Relaxed structures from a DFT study of these cases:
- P in place of one Nb atom 0.7 Å below the Si-terminated NbSi2(10-12) surface
- P in place of one Nb atom 1.2 Å below the Si-terminated NbSi2(10-12) surface
- P in place of one Nb atom 3.3 Å below the Si-terminated NbSi2(10-12) surface
- P in place of one Nb atom 4.1 Å below the Si-terminated NbSi2(10-12) surface

They can include metastable forms, forms that only their symmetry keeps from distorting, and reference structures, such as a clean host or a free molecule. Many lattices were held, and may come from another functional. Learned potentials proposed many of the starting structures, and made any amorphous part.

A slab (23 Nb, 1 P and 52 Si atoms), relaxed in rev-vdW-DF2 with the first 24 atoms held:
76
Lattice="9.6135 0 0 0 10.6258 0 0 0 23.9" pbc="T T F"
Si 1.15 6.619 5.537
Si 5.957 6.619 5.537
Si 3.553 10.208 5.5
Si 8.36 10.208 5.5
Si 2.403 2.51 5.987
Si 7.21 2.51 5.987
Si 3.657 5.579 6.362
Si 8.464 5.579 6.362
Nb 1.202 9.098 6.381
Nb 6.008 9.098 6.381
Nb 0 1.47 6.812
Nb 4.807 1.47 6.812
Nb 1.202 4.468 7.243
Nb 6.008 4.468 7.243
Si 3.657 7.987 7.262
Si 8.464 7.987 7.262
Si 2.403 0.43 7.637
Si 7.21 0.43 7.637
Si 3.553 3.358 8.124
Si 8.36 3.358 8.124
Si 1.15 6.947 8.087
Si 5.957 6.947 8.087
Si 0 9.874 8.573
Si 4.807 9.874 8.573
Si 1.252 2.299 8.928
Si 6.061 2.303 8.921
Nb 3.598 5.834 8.984
Nb 8.403 5.837 8.97
Nb 2.389 8.829 9.414
Nb 7.2 8.819 9.423
Nb 3.599 1.193 9.839
Nb 8.408 1.201 9.838
Si 1.239 4.704 9.827
Si 6.063 4.715 9.815
Si 4.807 7.815 10.247
Si 9.606 7.81 10.229
Si 1.135 0.096 10.715
Si 5.956 0.086 10.707
Si 3.551 3.679 10.669
Si 8.384 3.691 10.662
Si 2.349 6.613 11.124
Si 7.193 6.643 11.143
Nb 1.195 2.588 11.549
Nb 6.005 2.583 11.54
Si 3.635 9.697 11.576
Si 8.455 9.712 11.568
Nb 4.811 5.586 11.932
Nb 0.009 5.59 11.992
Si 3.663 1.49 12.446
Nb 1.188 8.548 12.446
Si 8.472 1.516 12.458
Nb 5.97 8.601 12.5
Si 7.253 4.496 12.746
Si 2.454 4.539 12.837
Si 5.947 0.497 13.239
Si 3.509 7.478 13.169
Si 1.153 0.424 13.286
Si 8.325 7.496 13.279
Si 4.758 3.475 13.71
Si 0.001 3.35 13.813
Si 6.217 6.369 14.03
Nb 3.576 9.93 14.165
Nb 8.375 9.975 14.155
Si 1.108 6.5 14.259
Nb 2.382 2.318 14.512
Nb 7.15 2.371 14.541
Nb 8.39 5.324 14.901
Si 1.19 9.163 15.11
Si 4.816 1.377 15.346
Si 4.643 7.708 15.305
Si 6.017 9.676 15.278
Si 0.1 1.274 15.353
Si 2.379 4.794 15.365
Si 6.009 4.469 15.645
Si 8.87 7.771 15.666
P 4.186 5.708 16.462

A slab (23 Nb, 1 P and 52 Si atoms), relaxed in rev-vdW-DF2 with the first 24 atoms held:
76
Lattice="9.6135 0 0 0 10.6258 0 0 0 23.9" pbc="T T F"
Si 1.15 6.619 5.537
Si 5.957 6.619 5.537
Si 3.553 10.208 5.5
Si 8.36 10.208 5.5
Si 2.403 2.51 5.987
Si 7.21 2.51 5.987
Si 3.657 5.579 6.362
Si 8.464 5.579 6.362
Nb 1.202 9.098 6.381
Nb 6.008 9.098 6.381
Nb 0 1.47 6.812
Nb 4.807 1.47 6.812
Nb 1.202 4.468 7.243
Nb 6.008 4.468 7.243
Si 3.657 7.987 7.262
Si 8.464 7.987 7.262
Si 2.403 0.43 7.637
Si 7.21 0.43 7.637
Si 3.553 3.358 8.124
Si 8.36 3.358 8.124
Si 1.15 6.947 8.087
Si 5.957 6.947 8.087
Si 0 9.874 8.573
Si 4.807 9.874 8.573
Si 1.256 2.303 8.925
Si 6.066 2.304 8.914
Nb 3.597 5.834 8.992
Nb 8.397 5.84 8.979
Nb 2.391 8.829 9.411
Nb 7.205 8.815 9.421
Nb 3.606 1.192 9.822
Nb 8.41 1.202 9.832
Si 1.236 4.707 9.834
Si 6.059 4.716 9.822
Si 9.606 7.805 10.235
Si 4.809 7.807 10.255
Si 1.136 0.103 10.705
Si 5.957 0.077 10.695
Si 3.546 3.679 10.67
Si 8.38 3.695 10.666
Si 2.344 6.609 11.144
Si 7.189 6.647 11.166
Nb 1.2 2.589 11.537
Nb 6.022 2.58 11.517
Si 3.644 9.69 11.551
Si 8.455 9.703 11.571
Nb 4.804 5.584 11.953
Nb 9.607 5.593 12.005
Si 3.677 1.481 12.424
Si 8.49 1.499 12.437
Nb 1.202 8.583 12.426
Nb 5.945 8.574 12.539
Si 7.239 4.518 12.778
Si 2.452 4.514 12.889
Si 5.965 0.496 13.187
Si 3.491 7.45 13.242
Si 1.175 0.434 13.279
Si 8.267 7.474 13.34
Si 4.756 3.471 13.653
Si 0.035 3.338 13.851
Nb 3.582 9.96 14.104
Si 6.104 6.339 14.175
Si 1.055 6.634 14.208
Nb 8.418 9.972 14.151
Nb 7.194 2.347 14.511
Nb 2.477 2.354 14.534
Nb 8.394 5.303 14.959
Si 1.215 9.144 15.116
Si 6.058 9.695 15.208
Si 0.133 1.289 15.346
Si 4.872 1.326 15.289
Si 1.738 4.731 15.377
Si 4.641 7.82 15.353
Si 5.916 4.284 15.63
Si 8.9 7.765 15.71
P 3.583 3.897 16.404

A slab (23 Nb, 1 P and 52 Si atoms), relaxed in rev-vdW-DF2 with the first 24 atoms held:
76
Lattice="9.6135 0 0 0 10.6258 0 0 0 23.9" pbc="T T F"
Si 1.15 6.619 5.537
Si 5.957 6.619 5.537
Si 3.553 10.208 5.5
Si 8.36 10.208 5.5
Si 2.403 2.51 5.987
Si 7.21 2.51 5.987
Si 3.657 5.579 6.362
Si 8.464 5.579 6.362
Nb 1.202 9.098 6.381
Nb 6.008 9.098 6.381
Nb 0 1.47 6.812
Nb 4.807 1.47 6.812
Nb 1.202 4.468 7.243
Nb 6.008 4.468 7.243
Si 3.657 7.987 7.262
Si 8.464 7.987 7.262
Si 2.403 0.43 7.637
Si 7.21 0.43 7.637
Si 3.553 3.358 8.124
Si 8.36 3.358 8.124
Si 1.15 6.947 8.087
Si 5.957 6.947 8.087
Si 0 9.874 8.573
Si 4.807 9.874 8.573
Si 1.256 2.305 8.917
Si 6.061 2.305 8.927
Nb 3.602 5.839 8.985
Nb 8.399 5.838 8.975
Nb 2.395 8.829 9.417
Nb 7.203 8.816 9.414
Nb 3.6 1.193 9.834
Nb 8.409 1.197 9.838
Si 1.257 4.713 9.825
Si 6.051 4.725 9.825
Si 9.61 7.807 10.227
Si 4.811 7.811 10.269
Si 1.134 0.095 10.698
Si 5.952 0.075 10.707
Si 3.545 3.695 10.669
Si 8.347 3.691 10.653
Si 2.356 6.64 11.128
Si 7.18 6.649 11.16
Nb 1.224 2.584 11.536
Nb 5.996 2.587 11.549
Si 3.645 9.687 11.57
Si 8.453 9.671 11.558
Nb 4.798 5.589 11.954
Nb 9.605 5.586 11.952
Si 8.449 1.438 12.436
Nb 1.201 8.586 12.449
Si 3.672 1.496 12.456
Nb 5.952 8.572 12.564
Si 7.193 4.517 12.788
Si 2.48 4.534 12.889
Si 1.177 0.453 13.242
Si 5.944 0.506 13.206
Si 3.442 7.396 13.322
Si 8.3 7.447 13.315
Si 9.507 3.394 13.516
Si 4.726 3.519 13.76
Si 1.147 6.414 14.141
Nb 8.411 9.92 14.12
Nb 3.572 9.963 14.121
Si 6.142 6.358 14.194
Nb 2.356 2.367 14.514
Nb 7.221 2.356 14.526
Nb 8.457 5.271 14.928
Si 1.257 9.097 15.167
Si 4.821 1.419 15.324
Si 4.712 7.872 15.33
Si 6.059 9.839 15.282
Si 0.262 0.875 15.454
Si 5.956 4.353 15.681
P 1.757 4.662 15.672
Si 9.033 7.694 15.678
Si 0.024 3.136 15.914

A slab (23 Nb, 1 P and 52 Si atoms), relaxed in rev-vdW-DF2 with the first 24 atoms held:
76
Lattice="9.6135 0 0 0 10.6258 0 0 0 23.9" pbc="T T F"
Si 1.15 6.619 5.537
Si 5.957 6.619 5.537
Si 3.553 10.208 5.5
Si 8.36 10.208 5.5
Si 2.403 2.51 5.987
Si 7.21 2.51 5.987
Si 3.657 5.579 6.362
Si 8.464 5.579 6.362
Nb 1.202 9.098 6.381
Nb 6.008 9.098 6.381
Nb 0 1.47 6.812
Nb 4.807 1.47 6.812
Nb 1.202 4.468 7.243
Nb 6.008 4.468 7.243
Si 3.657 7.987 7.262
Si 8.464 7.987 7.262
Si 2.403 0.43 7.637
Si 7.21 0.43 7.637
Si 3.553 3.358 8.124
Si 8.36 3.358 8.124
Si 1.15 6.947 8.087
Si 5.957 6.947 8.087
Si 0 9.874 8.573
Si 4.807 9.874 8.573
Si 1.257 2.306 8.923
Si 6.052 2.306 8.947
Nb 3.599 5.837 8.975
Nb 8.4 5.833 8.978
Nb 2.396 8.819 9.409
Nb 7.198 8.832 9.415
Nb 3.605 1.193 9.82
Nb 8.41 1.204 9.831
Si 1.247 4.724 9.824
Si 6.052 4.722 9.829
Si 4.797 7.799 10.23
Si 9.607 7.806 10.221
Si 1.144 0.098 10.698
Si 5.939 0.114 10.7
Si 3.551 3.687 10.714
Si 8.344 3.694 10.693
Si 7.184 6.629 11.15
Si 2.39 6.606 11.168
Nb 1.2 2.586 11.515
Nb 5.966 2.593 11.604
Si 3.667 9.694 11.562
Si 8.475 9.701 11.562
Nb 4.811 5.608 11.961
Nb 9.612 5.612 11.951
Si 8.469 1.497 12.417
Nb 1.188 8.591 12.408
Nb 6.005 8.577 12.428
Si 3.521 1.492 12.46
Si 2.41 4.552 12.832
Si 7.191 4.558 12.805
Si 5.992 0.431 13.221
Si 1.283 0.47 13.268
Si 3.54 7.459 13.297
Si 8.336 7.462 13.266
Si 0.115 3.356 13.79
Si 4.738 3.169 13.978
Nb 8.394 9.933 14.136
Si 6.002 6.434 14.243
Si 1.21 6.501 14.195
Nb 3.61 9.985 14.161
Nb 7.283 2.388 14.487
Nb 8.46 5.304 14.921
Nb 3.616 5.325 14.979
Si 1.242 8.951 15.036
Si 6.024 8.997 15.09
Si 0.034 1.298 15.168
P 3.438 1.643 15.422
Si 5.532 0.822 15.562
Si 6.032 4.441 15.711
Si 4.028 7.722 15.697
Si 8.728 7.766 15.663
Si 1.221 4.67 15.772

A slab (23 Nb, 1 P and 52 Si atoms), relaxed in rev-vdW-DF2 with the first 24 atoms held:
76
Lattice="9.6135 0 0 0 10.6258 0 0 0 23.9" pbc="T T F"
Si 1.15 6.619 5.537
Si 5.957 6.619 5.537
Si 3.553 10.208 5.5
Si 8.36 10.208 5.5
Si 2.403 2.51 5.987
Si 7.21 2.51 5.987
Si 3.657 5.579 6.362
Si 8.464 5.579 6.362
Nb 1.202 9.098 6.381
Nb 6.008 9.098 6.381
Nb 0 1.47 6.812
Nb 4.807 1.47 6.812
Nb 1.202 4.468 7.243
Nb 6.008 4.468 7.243
Si 3.657 7.987 7.262
Si 8.464 7.987 7.262
Si 2.403 0.43 7.637
Si 7.21 0.43 7.637
Si 3.553 3.358 8.124
Si 8.36 3.358 8.124
Si 1.15 6.947 8.087
Si 5.957 6.947 8.087
Si 0 9.874 8.573
Si 4.807 9.874 8.573
Si 1.255 2.304 8.928
Si 6.06 2.309 8.927
Nb 3.595 5.836 8.975
Nb 8.404 5.836 8.975
Nb 2.399 8.814 9.413
Nb 7.201 8.827 9.412
Nb 3.599 1.197 9.849
Nb 8.413 1.207 9.83
Si 1.246 4.719 9.824
Si 6.053 4.731 9.821
Si 4.797 7.799 10.23
Si 9.607 7.808 10.23
Si 1.146 0.084 10.689
Si 5.936 0.097 10.688
Si 3.543 3.685 10.71
Si 8.35 3.698 10.679
Si 7.187 6.631 11.147
Si 2.387 6.613 11.161
Nb 1.191 2.569 11.535
Nb 5.986 2.596 11.561
Si 3.668 9.706 11.57
Si 8.473 9.703 11.556
Nb 9.612 5.609 11.94
Nb 4.818 5.599 11.965
Si 8.435 1.499 12.415
Nb 1.189 8.588 12.428
Nb 6.011 8.587 12.419
Si 3.527 1.523 12.524
Si 2.382 4.57 12.816
Si 7.206 4.565 12.794
Si 5.922 0.465 13.19
Si 1.275 0.448 13.273
Si 3.544 7.455 13.299
Si 8.36 7.451 13.277
Si 0.067 3.383 13.748
Si 4.808 3.367 13.756
Nb 8.299 9.931 14.123
Si 1.215 6.459 14.188
Nb 3.59 9.94 14.196
Si 6.011 6.4 14.275
Nb 7.259 2.374 14.509
Nb 8.46 5.301 14.925
Nb 3.611 5.308 14.956
Si 1.095 8.957 15.04
Si 6.021 8.85 15.076
Si 9.567 1.32 15.198
Si 5.728 0.604 15.547
Si 5.982 4.375 15.721
Si 3.926 7.703 15.718
Si 8.585 7.759 15.711
P 1.959 0.489 15.783
Si 1.227 4.641 15.767

A slab (23 Nb, 1 P and 52 Si atoms), relaxed in rev-vdW-DF2 with the first 24 atoms held:
76
Lattice="9.6135 0 0 0 10.6258 0 0 0 23.9" pbc="T T F"
Si 1.15 6.619 5.537
Si 5.957 6.619 5.537
Si 3.553 10.208 5.5
Si 8.36 10.208 5.5
Si 2.403 2.51 5.987
Si 7.21 2.51 5.987
Si 3.657 5.579 6.362
Si 8.464 5.579 6.362
Nb 1.202 9.098 6.381
Nb 6.008 9.098 6.381
Nb 0 1.47 6.812
Nb 4.807 1.47 6.812
Nb 1.202 4.468 7.243
Nb 6.008 4.468 7.243
Si 3.657 7.987 7.262
Si 8.464 7.987 7.262
Si 2.403 0.43 7.637
Si 7.21 0.43 7.637
Si 3.553 3.358 8.124
Si 8.36 3.358 8.124
Si 1.15 6.947 8.087
Si 5.957 6.947 8.087
Si 0 9.874 8.573
Si 4.807 9.874 8.573
Si 1.258 2.287 8.941
Si 6.065 2.31 8.928
Nb 3.599 5.829 8.967
Nb 8.388 5.803 8.96
Nb 7.194 8.832 9.432
Nb 2.371 8.807 9.478
Nb 3.615 1.209 9.828
Nb 8.417 1.206 9.842
Si 1.229 4.7 9.819
Si 6.046 4.712 9.827
Si 9.501 7.805 10.057
Si 4.79 7.807 10.233
Si 1.155 0.14 10.725
Si 5.952 0.119 10.727
Si 3.566 3.682 10.688
Si 8.355 3.698 10.692
Si 7.184 6.602 11.144
Si 2.489 6.444 11.165
Nb 1.209 2.594 11.571
Nb 6.012 2.607 11.553
Si 3.729 9.765 11.558
Si 8.423 9.771 11.576
Nb 0.005 5.596 11.986
Nb 4.813 5.591 11.996
P 1.062 7.982 11.986
Si 3.681 1.509 12.439
Si 8.461 1.517 12.449
Nb 6.03 8.595 12.408
Si 2.414 4.515 12.841
Si 7.209 4.545 12.826
Si 1.211 0.385 13.321
Si 6.013 0.411 13.337
Si 8.16 7.385 13.348
Si 3.7 7.47 13.371
Si 0.011 3.329 13.829
Si 4.825 3.333 13.823
Nb 3.629 9.942 14.12
Nb 8.372 9.928 14.151
Si 1.295 8.776 14.287
Si 1.207 6.272 14.393
Si 6.002 6.487 14.362
Nb 2.419 2.335 14.522
Nb 7.224 2.342 14.537
Nb 3.631 5.31 14.961
Nb 8.437 5.294 14.967
Si 6.042 8.969 15.098
Si 0.068 1.314 15.277
Si 4.869 1.297 15.316
Si 8.946 7.81 15.588
Si 5.998 4.392 15.714
Si 1.174 4.284 15.797
Si 4.014 7.784 15.76

A slab (23 Nb, 1 P and 52 Si atoms), relaxed in rev-vdW-DF2 with the first 24 atoms held:
76
Lattice="9.6135 0 0 0 10.6258 0 0 0 23.9" pbc="T T F"
Si 1.15 6.619 5.537
Si 5.957 6.619 5.537
Si 3.553 10.208 5.5
Si 8.36 10.208 5.5
Si 2.403 2.51 5.987
Si 7.21 2.51 5.987
Si 3.657 5.579 6.362
Si 8.464 5.579 6.362
Nb 1.202 9.098 6.381
Nb 6.008 9.098 6.381
Nb 0 1.47 6.812
Nb 4.807 1.47 6.812
Nb 1.202 4.468 7.243
Nb 6.008 4.468 7.243
Si 3.657 7.987 7.262
Si 8.464 7.987 7.262
Si 2.403 0.43 7.637
Si 7.21 0.43 7.637
Si 3.553 3.358 8.124
Si 8.36 3.358 8.124
Si 1.15 6.947 8.087
Si 5.957 6.947 8.087
Si 0 9.874 8.573
Si 4.807 9.874 8.573
Si 1.252 2.302 8.943
Si 6.058 2.305 8.933
Nb 3.587 5.832 8.981
Nb 8.386 5.827 8.973
Nb 2.399 8.819 9.382
Nb 7.199 8.82 9.414
Nb 3.602 1.21 9.828
Si 1.243 4.722 9.849
Si 6.031 4.71 9.83
Nb 8.422 1.189 9.855
Si 0.042 7.791 10.176
Si 4.773 7.811 10.214
Si 1.202 0.102 10.719
Si 5.88 0.09 10.727
Si 3.53 3.702 10.69
Si 8.353 3.716 10.702
Si 7.141 6.607 11.136
Si 2.336 6.726 11.121
Nb 1.193 2.588 11.572
Nb 6.007 2.587 11.552
Si 3.61 9.693 11.57
Si 8.271 9.782 11.551
Nb 4.767 5.612 11.971
Nb 9.57 5.676 11.995
Si 3.658 1.488 12.433
Nb 5.953 8.567 12.423
Si 8.459 1.502 12.455
P 0.289 8.284 12.523
Si 2.356 4.575 12.798
Si 7.15 4.552 12.819
Si 1.239 0.363 13.342
Si 5.982 0.395 13.327
Si 3.538 7.485 13.294
Si 7.989 7.311 13.425
Si 4.778 3.334 13.793
Si 9.59 3.351 13.811
Nb 8.369 9.845 14.125
Nb 3.602 9.938 14.147
Si 1.137 6.296 14.412
Si 5.868 6.449 14.379
Nb 2.384 2.348 14.51
Nb 7.189 2.334 14.513
Si 1.305 8.783 14.583
Nb 3.557 5.298 14.939
Nb 8.363 5.271 14.992
Si 6.004 8.964 15.1
Si 0.021 1.32 15.25
Si 4.85 1.299 15.311
Si 5.925 4.343 15.713
Si 3.993 7.75 15.727
Si 8.786 7.746 15.691
Si 1.124 4.283 15.785

A slab (23 Nb, 1 P and 52 Si atoms), relaxed in rev-vdW-DF2 with the first 24 atoms held:
76
Lattice="9.6135 0 0 0 10.6258 0 0 0 23.9" pbc="T T F"
Si 1.15 6.619 5.537
Si 5.957 6.619 5.537
Si 3.553 10.208 5.5
Si 8.36 10.208 5.5
Si 2.403 2.51 5.987
Si 7.21 2.51 5.987
Si 3.657 5.579 6.362
Si 8.464 5.579 6.362
Nb 1.202 9.098 6.381
Nb 6.008 9.098 6.381
Nb 0 1.47 6.812
Nb 4.807 1.47 6.812
Nb 1.202 4.468 7.243
Nb 6.008 4.468 7.243
Si 3.657 7.987 7.262
Si 8.464 7.987 7.262
Si 2.403 0.43 7.637
Si 7.21 0.43 7.637
Si 3.553 3.358 8.124
Si 8.36 3.358 8.124
Si 1.15 6.947 8.087
Si 5.957 6.947 8.087
Si 0 9.874 8.573
Si 4.807 9.874 8.573
Si 1.241 2.286 8.948
Si 6.054 2.302 8.932
Nb 3.582 5.833 8.985
Nb 8.409 5.833 8.964
Nb 2.4 8.831 9.373
Nb 7.21 8.816 9.428
Nb 3.605 1.203 9.829
Nb 8.411 1.191 9.836
Si 1.255 4.71 9.836
Si 6.054 4.718 9.819
Si 4.768 7.804 10.211
Si 0.075 7.774 10.355
Si 1.143 0.045 10.744
Si 5.942 0.094 10.729
Si 3.536 3.697 10.681
Si 8.355 3.69 10.691
Si 7.214 6.627 11.148
Si 2.274 6.771 11.157
Nb 6 2.596 11.54
Si 8.506 9.686 11.549
Nb 1.205 2.556 11.578
Si 3.636 9.69 11.564
Nb 4.786 5.61 11.946
Nb 9.595 5.569 11.974
Si 3.656 1.471 12.434
Si 8.435 1.486 12.422
Nb 5.99 8.568 12.367
Si 2.373 4.552 12.781
Si 7.176 4.559 12.797
Si 3.537 7.483 13.209
Si 1.168 0.357 13.321
Si 5.972 0.405 13.306
Si 8.314 7.465 13.297
Si 4.784 3.332 13.793
Si 9.6 3.36 13.809
Nb 3.576 9.918 14.149
Nb 8.375 9.94 14.106
Si 5.957 6.504 14.239
Si 1.167 6.472 14.256
Nb 2.386 2.357 14.503
Nb 7.2 2.355 14.498
P 1.199 8.845 14.573
Nb 3.581 5.329 14.891
Nb 8.377 5.34 14.944
Si 6.002 8.948 15.006
Si 4.85 1.312 15.308
Si 0.015 1.243 15.362
Si 3.943 7.735 15.63
Si 1.15 4.434 15.7
Si 5.973 4.425 15.66
Si 8.204 7.864 15.797
Si 0.209 9.608 16.497

A slab (23 Nb, 1 P and 52 Si atoms), relaxed in rev-vdW-DF2 with the first 24 atoms held:
76
Lattice="9.6135 0 0 0 10.6258 0 0 0 23.9" pbc="T T F"
Si 1.15 6.619 5.537
Si 5.957 6.619 5.537
Si 3.553 10.208 5.5
Si 8.36 10.208 5.5
Si 2.403 2.51 5.987
Si 7.21 2.51 5.987
Si 3.657 5.579 6.362
Si 8.464 5.579 6.362
Nb 1.202 9.098 6.381
Nb 6.008 9.098 6.381
Nb 0 1.47 6.812
Nb 4.807 1.47 6.812
Nb 1.202 4.468 7.243
Nb 6.008 4.468 7.243
Si 3.657 7.987 7.262
Si 8.464 7.987 7.262
Si 2.403 0.43 7.637
Si 7.21 0.43 7.637
Si 3.553 3.358 8.124
Si 8.36 3.358 8.124
Si 1.15 6.947 8.087
Si 5.957 6.947 8.087
Si 0 9.874 8.573
Si 4.807 9.874 8.573
Si 6.073 2.309 8.921
Si 1.18 2.246 8.993
Nb 3.586 5.816 8.989
Nb 8.411 5.845 8.97
Nb 2.4 8.84 9.415
Nb 7.204 8.821 9.414
Nb 8.402 1.194 9.815
Si 1.215 4.725 9.829
Si 6.108 4.714 9.834
Nb 3.601 1.193 9.884
Si 0.009 7.821 10.205
Si 4.809 7.8 10.213
Si 5.967 0.086 10.732
Si 1.126 0.169 10.685
Si 3.683 3.707 10.659
Si 8.422 3.699 10.689
Si 7.21 6.632 11.147
Si 2.4 6.656 11.137
Nb 6.062 2.594 11.548
Si 3.681 9.654 11.575
Si 8.474 9.695 11.563
P 1.973 2.26 11.85
Nb 4.822 5.618 11.973
Nb 0.031 5.666 11.972
Si 8.43 1.491 12.374
Nb 1.21 8.615 12.39
Nb 6.018 8.558 12.407
Si 4 1.333 12.541
Si 2.359 4.613 12.793
Si 7.238 4.593 12.787
Si 3.553 7.461 13.287
Si 8.371 7.483 13.284
Si 6.131 0.341 13.437
Si 1.317 0.229 13.638
Si 0.079 3.513 13.649
Si 4.89 3.4 13.777
Nb 8.478 9.947 14.129
Nb 3.695 9.913 14.183
Si 1.223 6.495 14.311
Si 6.034 6.479 14.299
Nb 2.481 2.386 14.388
Nb 7.291 2.405 14.465
Nb 3.645 5.31 14.944
Nb 8.45 5.338 14.956
Si 1.3 8.856 15.099
Si 6.121 8.891 15.06
Si 0.095 1.552 15.188
Si 4.91 1.415 15.304
Si 1.21 4.389 15.684
Si 6.04 4.406 15.705
Si 3.986 7.72 15.691
Si 8.7 7.773 15.696

A slab (23 Nb, 1 P and 52 Si atoms), relaxed in rev-vdW-DF2 with the first 24 atoms held:
76
Lattice="9.6135 0 0 0 10.6258 0 0 0 23.9" pbc="T T F"
Si 1.15 6.619 5.537
Si 5.957 6.619 5.537
Si 3.553 10.208 5.5
Si 8.36 10.208 5.5
Si 2.403 2.51 5.987
Si 7.21 2.51 5.987
Si 3.657 5.579 6.362
Si 8.464 5.579 6.362
Nb 1.202 9.098 6.381
Nb 6.008 9.098 6.381
Nb 0 1.47 6.812
Nb 4.807 1.47 6.812
Nb 1.202 4.468 7.243
Nb 6.008 4.468 7.243
Si 3.657 7.987 7.262
Si 8.464 7.987 7.262
Si 2.403 0.43 7.637
Si 7.21 0.43 7.637
Si 3.553 3.358 8.124
Si 8.36 3.358 8.124
Si 1.15 6.947 8.087
Si 5.957 6.947 8.087
Si 0 9.874 8.573
Si 4.807 9.874 8.573
Si 6.057 2.308 8.922
Si 1.292 2.255 8.963
Nb 3.575 5.818 8.996
Nb 8.38 5.849 8.983
Nb 2.401 8.809 9.416
Nb 7.201 8.823 9.42
Nb 3.616 1.172 9.824
Nb 8.431 1.246 9.846
Si 5.939 4.749 9.807
Si 1.226 4.843 9.78
Si 0.011 7.807 10.216
Si 4.794 7.805 10.226
Si 8.105 3.812 10.618
Si 5.94 0.098 10.733
Si 1.233 0.157 10.69
Si 3.555 3.662 10.733
Si 2.393 6.618 11.196
Si 7.176 6.628 11.16
P 0.498 2.853 11.289
Si 8.497 9.697 11.531
Nb 5.98 2.606 11.556
Si 3.668 9.706 11.579
Nb 4.803 5.612 12.006
Nb 9.611 5.56 11.966
Si 8.274 1.399 12.417
Nb 1.201 8.61 12.397
Nb 6.012 8.577 12.408
Si 3.611 1.516 12.466
Si 7.167 4.586 12.842
Si 2.388 4.458 12.878
Si 3.539 7.472 13.303
Si 8.368 7.461 13.255
Si 5.978 0.414 13.354
Si 1.323 0.34 13.484
Si 4.833 3.363 13.826
Si 0.142 3.443 13.855
Nb 8.424 9.945 14.093
Nb 3.655 9.921 14.186
Si 1.226 6.486 14.27
Si 6.017 6.506 14.324
Nb 7.276 2.403 14.49
Nb 2.466 2.378 14.628
Nb 8.451 5.342 14.95
Nb 3.64 5.336 14.985
Si 6.082 8.943 15.039
Si 1.259 8.93 15.051
Si 0.054 1.41 15.216
Si 4.923 1.368 15.337
Si 6.034 4.419 15.707
Si 3.93 7.764 15.7
Si 8.715 7.788 15.652
Si 1.228 4.496 15.792

A slab (23 Nb, 1 P and 52 Si atoms), relaxed in rev-vdW-DF2 with the first 24 atoms held:
76
Lattice="9.6135 0 0 0 10.6258 0 0 0 23.9" pbc="T T F"
Si 1.15 6.619 5.537
Si 5.957 6.619 5.537
Si 3.553 10.208 5.5
Si 8.36 10.208 5.5
Si 2.403 2.51 5.987
Si 7.21 2.51 5.987
Si 3.657 5.579 6.362
Si 8.464 5.579 6.362
Nb 1.202 9.098 6.381
Nb 6.008 9.098 6.381
Nb 0 1.47 6.812
Nb 4.807 1.47 6.812
Nb 1.202 4.468 7.243
Nb 6.008 4.468 7.243
Si 3.657 7.987 7.262
Si 8.464 7.987 7.262
Si 2.403 0.43 7.637
Si 7.21 0.43 7.637
Si 3.553 3.358 8.124
Si 8.36 3.358 8.124
Si 1.15 6.947 8.087
Si 5.957 6.947 8.087
Si 0 9.874 8.573
Si 4.807 9.874 8.573
Si 6.057 2.308 8.93
Nb 3.581 5.82 8.986
Nb 8.402 5.843 8.966
Si 1.205 2.263 9.063
Nb 2.392 8.834 9.41
Nb 7.197 8.822 9.409
Nb 3.635 1.183 9.809
Nb 8.399 1.195 9.826
Si 6.041 4.707 9.822
Si 1.248 4.666 9.861
Si 0.007 7.821 10.217
Si 4.784 7.809 10.216
Si 1.196 0.249 10.647
Si 8.337 3.7 10.633
Si 5.96 0.108 10.728
Si 3.481 3.665 10.683
Si 2.358 6.644 11.147
Si 7.18 6.634 11.124
Si 8.471 9.7 11.539
Nb 6.021 2.598 11.564
Si 3.666 9.723 11.561
Nb 4.782 5.602 11.96
Nb 9.594 5.595 11.98
Si 3.626 1.51 12.416
Si 8.49 1.493 12.43
Nb 1.208 8.636 12.421
Nb 6.008 8.574 12.4
Si 2.379 4.5 12.797
Si 7.153 4.586 12.764
Si 1.195 0.551 13.138
Si 8.365 7.488 13.25
Si 6.007 0.404 13.33
Si 3.547 7.492 13.256
P 0.11 3.396 13.352
Si 4.775 3.372 13.773
Nb 8.445 9.947 14.114
Si 1.212 6.43 14.182
Si 6.043 6.509 14.242
Nb 3.555 9.967 14.172
Nb 2.369 2.39 14.529
Nb 7.187 2.432 14.475
Nb 8.473 5.242 14.872
Nb 3.645 5.371 14.95
Si 6.054 9.008 15.029
Si 1.246 8.785 15.087
Si 4.876 1.385 15.285
Si 0.85 0.532 15.523
Si 9.539 2.828 15.616
Si 5.985 4.464 15.66
Si 8.769 7.678 15.663
Si 3.91 7.812 15.657
Si 1.391 4.673 15.925
